Relaxed crystal structures

CeMnSi (P4/nmm), relaxed in r2SCAN:
{"group": "P4/nmm", "origin": 2, "cell": {"a": 4.144, "c": 7.336}, "sites": [["Ce", "2c", 0.25, 0.25, 0.3386], ["Mn", "2a", 0.75, 0.25, 0], ["Si", "2c", 0.25, 0.25, 0.7962]]}

CaMnSiH (P4/nmm), relaxed in r2SCAN:
{"group": "P4/nmm", "origin": 2, "cell": {"a": 3.914, "c": 8.204}, "sites": [["Ca", "2c", 0.25, 0.25, 0.3534], ["Mn", "2a", 0.75, 0.25, 0], ["Si", "2c", 0.25, 0.25, 0.8383], ["H", "2b", 0.75, 0.25, 0.5]]}

NdMnGe (P4/nmm), relaxed in r2SCAN:
{"group": "P4/nmm", "origin": 2, "cell": {"a": 4.176, "c": 7.454}, "sites": [["Nd", "2c", 0.25, 0.25, 0.3492], ["Mn", "2a", 0.75, 0.25, 0], ["Ge", "2c", 0.25, 0.25, 0.784]]}

YMnGe (P4/nmm), relaxed in r2SCAN:
{"group": "P4/nmm", "origin": 2, "cell": {"a": 4.075, "c": 7.236}, "sites": [["Y", "2c", 0.25, 0.25, 0.3481], ["Mn", "2a", 0.75, 0.25, 0], ["Ge", "2c", 0.25, 0.25, 0.7725]]}

YMnGe (Pnma), relaxed in r2SCAN:
{"group": "Pnma", "cell": {"a": 7.102, "b": 4.136, "c": 8.178}, "sites": [["Y", "4c", 0.0235, 0.25, 0.6753], ["Mn", "4c", 0.1389, 0.25, 0.0582], ["Ge", "4c", 0.2742, 0.25, 0.3797]]}

YMnGe (P-62m), relaxed in r2SCAN:
{"group": "P-62m", "cell": {"a": 7.073, "c": 4.158}, "sites": [["Y", "3g", 0.5848, 0, 0.5], ["Mn", "3f", 0.235, 0, 0], ["Ge", "2c", "1/3", "2/3", 0], ["Ge", "1b", 0, 0, 0.5]]}
